Computed properties of CdB2SiO6 (R-3)

CdB2SiO6 was derived from MgB2GeO6 (R-3; itself a constructed crystal) by replacing Mg by Cd, then replacing Ge by Si.

r2SCAN: meta-GGA DFT (our DFT code), gave the structure
HSE06: hybrid DFT (VASP), at the r2SCAN geometry
PBEsol: plane-wave DFT (our DFT code), relaxed for itself
RPA@r2SCAN: random-phase approximation (VASP), at the r2SCAN geometry

Computing times, on virtual CPUs of a shared AMD EPYC server
Method | k-points | One run
r2SCAN (our DFT code) | 6×6×6 | 34 s on 1 CPU
PBEsol (our DFT code) | 6×6×6 | 23 s on 1 CPU
mBJ (VASP) | 6×6×6 | not given
SCAN+rVV10 (VASP) | 6×6×6 | not given
B1WC (VASP) | 4×4×4 | not given
HSE06 (VASP) | 4×4×4 | not given
RPA@r2SCAN (VASP) | n/a | not given
HSE06+BSE (VASP) | 8×8×8 | not given
One run is the wall time to compute the 10-atom cell from scratch, at fixed geometry with those k-points, plus any analysis of its bands, orbitals and charges, which differs between methods. The time of a method with +BSE in its name includes its semilocal bands and screening, but not the run whose gap it borrows. The RPA's time for a cell covers about twenty starts of its program, on the primitive cell and several k-meshes, which count as one run.

The RPA's numerical error is about 5 meV per atom in a crystal with a clear gap and 15 in one without, or at times three times that, so it doesn't resolve smaller differences.

{"space_group": "R-3 (No. 148, hexagonal axes)", "abc_angstrom": [4.603, 4.603, 14.927], "angles": [90, 90, 120], "sites": [["B", "6c", 0, 0, 0.2331], ["O", "18f", 0.0569, 0.3227, 0.2364], ["Cd", "3a", 0, 0, 0], ["Si", "3b", 0, 0, 0.5]]}

Cd has 6 O at 2.33 Å; Si has 6 O at 1.79 Å; B has 3 O at 1.37 Å.

At 0 K, r2SCAN finds no imaginary vibration at the zone centre.

Property | Method and value
Band gap (eV) | r2SCAN gives 4.95, HSE06 gives 6.16, PBEsol gives 4.25
Formation energy (eV/atom) | r2SCAN gives −2.439, PBEsol gives −2.302, RPA@r2SCAN gives −2.475
Volume per atom (Å³) | r2SCAN gives 9.13, PBEsol gives 9.12
Mean static permittivity | r2SCAN gives 8.8, PBEsol gives 9.4
Bulk modulus (GPa) | PBEsol gives 171
Harmonic-mean electron mass (m_e) | r2SCAN gives 0.567, PBEsol gives 0.567

In r2SCAN the gap is indirect; the valence edge is mainly O p; the conduction edge is mainly Cd s and O s. Excitons were added by the Bethe-Salpeter equation (HSE06+BSE, in VASP), on PBEsol bands moved rigidly to the gap of HSE06. In tests, such excitons' binding energies lay up to 35% above those of published calculations. The ions are held still. In a polar crystal their screening weakens the real binding, at times severalfold if it is well under 1 eV. The equation's k-mesh and limited bands can put its refractive index 5% off, or 10% near the absorption edge. HSE06's gap is often 1 to 3 eV too narrow in a wide-gap crystal, and about 1 eV in a thin film, which puts the excitons too low by as much, and an index up to 15% too high. In HSE06+BSE, the lowest direct exciton's binding energy is 0.53 eV, the lowest bright exciton's energy is 5.91 eV and the mean refractive index at 589 nm is 1.85. The binding energy counts from the smallest direct gap, and that exciton is bright.